Relaxed crystal structures

FeAsTe (P21/c), relaxed in r2SCAN+rVV10:
{"group": "P2_1/c", "cell": {"a": 6.178, "b": 6.081, "c": 6.206, "beta": 114.24}, "sites": [["Fe", "4e", 0.2149, 0.0092, 0.2077], ["As", "4e", 0.1434, 0.148, 0.8374], ["Te", "4e", 0.3464, 0.6288, 0.134]]}
